Relaxed structures: P-3m1 La2O2S(01-11) on I4mm BaSrTi2O6(110) [perovskite (100)]

3 cells of La2O2S(01-11) on 3 of BaSrTi2O6(110), with [11-2-3] along [001]; the film is strained by +4.0% and −4.3% in the plane and +0.1% along its normal. The learned potential PET-MAD placed the film on the substrate, for up to three pairs of terminations. DFT then relaxed up to 6 Å on each side of the interface, with the rest of the substrate held and the rest of the film rigid, and the same atoms of each slab alone.

The strained slab of P-3m1 La2O2S(01-11) alone (36 La, 36 O and 18 S atoms), relaxed in r2SCAN+rVV10:
90
Lattice="-5.6204 5.5914 0 -5.5338 -11.1829 0 0 0 30.24" pbc="T T F"
O -10.206 -4.491 6.633
O -6.488 -2.627 6.632
O -2.77 -0.763 6.633
S -6.268 -7.211 7.194
La -8.847 -2.644 7.156
La -5.129 -0.78 7.156
S -8.17 0.245 7.195
La -1.411 1.084 7.157
S -4.452 2.109 7.195
La -9.222 -6.287 7.584
La -5.504 -4.424 7.584
La -1.786 -2.56 7.584
O -7.836 -4.461 8.322
O -4.118 -2.598 8.322
O -0.4 -0.734 8.322
O -9.175 -2.191 9.493
O -5.457 -0.327 9.493
O -1.738 1.537 9.493
La -5.919 -7.799 10.228
La -7.821 -0.344 10.227
La -4.103 1.52 10.227
S -8.892 -6.843 10.452
S -5.174 -4.98 10.452
S -7.077 2.476 10.452
La -8.141 -4.019 10.627
La -4.423 -2.155 10.627
La -0.705 -0.291 10.627
O -4.88 -9.615 11.342
O -6.782 -2.16 11.342
O -3.064 -0.296 11.343
O -6.2 -7.405 12.643
O -8.102 0.051 12.643
O -4.384 1.915 12.643
La -8.562 -7.419 13.391
La -4.844 -5.555 13.391
La -6.746 1.9 13.391
S -7.81 -4.601 13.557
S -4.092 -2.737 13.557
S -5.994 4.718 13.557
La -5.157 -9.24 13.723
La -7.06 -1.785 13.723
La -3.342 0.079 13.723
O -3.802 -7.389 14.472
O -5.704 0.066 14.472
O -1.986 1.93 14.472
O -8.823 -7.011 15.77
O -5.105 -5.147 15.77
O -7.007 2.308 15.77
La -7.467 -5.161 16.518
La -3.749 -3.298 16.518
La -5.651 4.158 16.518
S -10.434 -4.207 16.684
S -6.716 -2.343 16.684
S -2.997 -0.479 16.684
La -7.781 -8.846 16.85
La -4.063 -6.983 16.85
La -5.965 0.473 16.85
O -6.426 -6.995 17.599
O -2.708 -5.132 17.599
O -4.61 2.324 17.599
O -7.729 -4.753 18.897
O -4.011 -2.889 18.897
O -5.913 4.566 18.897
La -10.09 -4.776 19.595
La -6.372 -2.913 19.595
La -2.654 -1.049 19.595
S -9.346 -1.948 19.771
S -5.628 -0.084 19.771
S -1.909 1.779 19.771
La -6.698 -6.586 19.995
La -2.98 -4.722 19.995
La -4.882 2.733 19.995
O -9.058 -6.601 20.719
O -5.34 -4.737 20.719
O -1.622 -2.874 20.719
O -10.381 -4.349 21.892
O -6.663 -2.486 21.892
O -2.945 -0.622 21.892
La -8.994 -2.532 22.623
La -5.276 -0.668 22.623
La -1.558 1.196 22.623
S -6.333 -7.2 23.038
S -8.236 0.256 23.038
S -4.518 2.12 23.038
La -9.379 -6.168 23.061
La -5.66 -4.304 23.061
La -1.942 -2.441 23.061
O -8.019 -4.321 23.575
O -4.301 -2.457 23.575
O -0.583 -0.593 23.575

The interface (15 Ba, 36 La, 126 O, 18 S, 15 Sr and 30 Ti atoms), relaxed in r2SCAN+rVV10:
240
Lattice="-5.6204 5.5914 0 -5.5338 -11.1829 0 0 0 50.4" pbc="T T F"
O -4.268 -6.975 6.72
O -7.096 -6.94 6.737
O -7.102 -4.157 6.725
O -9.871 -4.115 6.732
O -4.28 -4.115 6.732
O -4.297 -1.383 6.72
O -7.125 -1.349 6.737
O -1.533 -1.349 6.737
O -7.131 1.434 6.725
O -1.54 1.434 6.725
O -4.309 1.476 6.732
O -4.326 4.208 6.72
Ti -5.477 -8.357 6.836
Ti -8.295 -5.561 6.838
Ti -5.505 -2.766 6.836
Ti -8.323 0.03 6.838
Ti -2.732 0.03 6.838
Ti -5.534 2.826 6.836
Ba -5.541 -11.15 8.639
Sr -8.325 -8.355 8.559
Ba -5.57 -5.558 8.639
Sr -8.354 -2.763 8.559
Sr -2.762 -2.763 8.559
Ba -5.599 0.033 8.639
O -5.625 -8.346 8.695
O -8.423 -5.549 8.696
O -2.831 -5.549 8.696
O -5.653 -2.755 8.695
O -2.86 0.042 8.696
O -5.682 2.837 8.695
Ti -5.5 -8.37 10.689
O -7.037 -6.927 10.668
O -4.242 -6.95 10.678
Ti -8.309 -5.572 10.689
O -7.051 -4.156 10.662
O -9.859 -4.144 10.68
O -4.267 -4.144 10.68
Ti -5.529 -2.779 10.689
O -4.271 -1.358 10.678
O -7.066 -1.336 10.668
O -1.474 -1.336 10.668
Ti -8.337 0.019 10.689
Ti -2.746 0.019 10.689
O -7.079 1.436 10.662
O -4.296 1.448 10.68
O -1.488 1.436 10.662
Ti -5.558 2.813 10.689
O -4.3 4.233 10.678
O -5.597 -8.331 12.634
Sr -5.57 -5.584 12.634
O -8.415 -5.543 12.634
O -2.823 -5.543 12.634
Ba -8.397 -2.772 12.634
Ba -2.805 -2.772 12.634
O -5.626 -2.74 12.634
Sr -5.599 0.007 12.634
O -2.852 0.049 12.634
Sr -0.007 0.007 12.634
Ba -2.834 2.819 12.634
O -5.655 2.852 12.634
Ti -5.547 -8.388 14.606
O -7.013 -6.93 14.606
O -4.21 -6.937 14.601
Ti -8.357 -5.593 14.606
O -9.823 -4.134 14.606
O -7.02 -4.141 14.611
O -4.231 -4.134 14.606
Ti -5.576 -2.797 14.606
O -7.042 -1.339 14.606
O -4.239 -1.346 14.601
O -1.45 -1.339 14.606
Ti -8.386 -0.001 14.606
Ti -2.795 -0.001 14.606
O -7.049 1.45 14.611
O -4.26 1.457 14.606
O -1.458 1.45 14.611
Ti -5.605 2.795 14.606
O -4.268 4.246 14.601
O -5.605 -8.338 16.578
Ba -5.586 -5.568 16.578
O -8.408 -5.536 16.578
O -2.816 -5.536 16.578
Sr -8.38 -2.789 16.578
Sr -2.788 -2.789 16.578
O -5.633 -2.747 16.578
Ba -5.615 0.024 16.578
Ba -0.024 0.024 16.578
O -2.845 0.056 16.578
O -5.662 2.845 16.578
Sr -2.817 2.803 16.578
Ti -5.547 -8.388 18.55
O -7.013 -6.93 18.55
Ti -8.357 -5.593 18.55
O -9.823 -4.134 18.55
O -7.02 -4.141 18.544
O -4.231 -4.134 18.55
Ti -5.576 -2.797 18.55
O -7.042 -1.339 18.55
O -1.45 -1.339 18.55
Ti -8.386 -0.001 18.55
Ti -2.795 -0.001 18.55
O -7.049 1.45 18.544
O -4.26 1.457 18.55
O -1.458 1.45 18.544
Ti -5.605 2.795 18.55
O -4.21 -6.937 18.555
O -4.239 -1.346 18.555
O -4.268 4.246 18.555
O -5.611 -8.344 20.542
O -2.82 -5.563 20.511
O -8.407 -5.538 20.504
Sr -5.579 -5.542 20.487
Ba -8.385 -2.772 20.484
O -5.599 -2.759 20.497
Ba -2.809 -2.77 20.492
Sr -5.607 -0.003 20.484
O -2.842 0.05 20.524
Sr -0.017 -0.01 20.484
Ba -2.851 2.823 20.486
O -5.667 2.88 20.497
O -6.989 -4.164 22.45
O -6.994 -9.728 22.539
Ti -5.594 -8.374 22.478
O -4.222 -6.967 22.497
O -9.776 -6.927 22.469
O -7 -6.948 22.52
Ti -8.37 -5.567 22.536
Ti -2.785 -5.591 22.526
O -4.186 -4.173 22.52
O -9.844 -4.143 22.502
O -6.995 -1.365 22.463
O -4.215 -1.365 22.509
O -1.462 -1.325 22.542
Ti -2.852 0.016 22.547
O -7.05 1.443 22.502
O -4.269 1.442 22.454
Ti -5.606 2.81 22.528
Ti -5.601 -2.787 22.557
Sr -8.381 -8.293 24.227
Sr -8.454 -2.805 24.174
Sr -2.736 -2.818 24.204
Ba -5.551 -5.572 24.4
O -8.373 -5.466 24.438
O -5.601 -2.812 24.437
O -8.377 -0.092 24.438
Ba -5.661 0.023 24.392
Ba -0.06 0.043 24.374
O -5.602 2.888 24.383
O -2.97 0.125 24.497
O -5.636 -8.356 24.598
O -8.801 -2.936 26.624
O -1.236 0.628 26.816
O -5.192 -0.981 26.934
La -5.534 -8.59 27.115
La -3.562 0.646 27.214
S -7.025 1.8 27.231
S -8.562 -7.658 27.269
La -7.58 -1.052 27.32
S -4.938 -5.705 27.473
La -7.886 -4.805 27.602
La -4.272 -2.88 27.776
La -5.969 4.411 27.81
O -10.082 -4.852 28.394
O -6.566 -2.963 28.439
O -2.709 -1.124 28.466
O -5.903 -8.175 29.629
O -4.09 1.172 29.615
O -7.843 -0.675 29.654
La -8.239 -8.191 30.354
La -4.6 -6.315 30.388
La -6.453 1.138 30.356
S -7.533 -5.364 30.552
S -3.846 -3.476 30.586
S -5.704 3.961 30.607
La -10.48 -4.386 30.715
La -6.818 -2.535 30.757
La -3.078 -0.651 30.76
O -9.146 -2.545 31.482
O -5.437 -0.667 31.466
O -1.697 1.183 31.474
O -8.566 -7.774 32.772
O -4.848 -5.91 32.772
O -6.751 1.545 32.772
La -7.21 -5.925 33.519
La -3.492 -4.061 33.519
La -5.394 3.394 33.519
S -10.177 -4.97 33.685
S -6.459 -3.107 33.685
S -2.741 -1.243 33.685
La -9.426 -2.155 33.852
La -5.708 -0.291 33.852
La -1.99 1.573 33.852
O -6.169 -7.759 34.601
O -8.071 -0.304 34.601
O -4.353 1.56 34.601
O -7.472 -5.516 35.899
O -3.754 -3.653 35.899
O -5.656 3.803 35.899
La -9.834 -5.531 36.647
La -6.116 -3.667 36.647
La -2.398 -1.803 36.647
S -9.082 -2.713 36.812
S -5.364 -0.849 36.812
S -1.646 1.015 36.812
La -6.429 -7.352 36.979
La -8.332 0.103 36.979
La -4.614 1.967 36.979
O -8.792 -7.365 37.728
O -5.074 -5.501 37.728
O -6.976 1.954 37.728
O -10.095 -5.123 39.026
O -6.377 -3.259 39.026
O -2.659 -1.395 39.026
La -8.738 -3.282 39.724
La -5.02 -1.418 39.724
La -1.302 0.445 39.724
S -6.092 -7.909 39.9
S -7.994 -0.454 39.9
S -4.276 1.41 39.9
La -9.065 -6.956 40.124
La -5.347 -5.092 40.124
La -1.629 -3.228 40.124
O -7.706 -5.107 40.848
O -3.988 -3.243 40.848
O -5.891 4.212 40.848
O -9.03 -2.855 42.021
O -5.311 -0.991 42.021
O -1.593 0.872 42.021
La -5.74 -8.493 42.752
La -7.642 -1.038 42.752
La -3.924 0.826 42.752
S -8.7 -7.569 43.167
S -4.982 -5.705 43.167
La -8.027 -4.674 43.19
La -4.309 -2.81 43.19
La -0.591 -0.946 43.19
S -6.884 1.75 43.167
O -10.386 -4.69 43.703
O -6.668 -2.826 43.703
O -2.95 -0.963 43.703
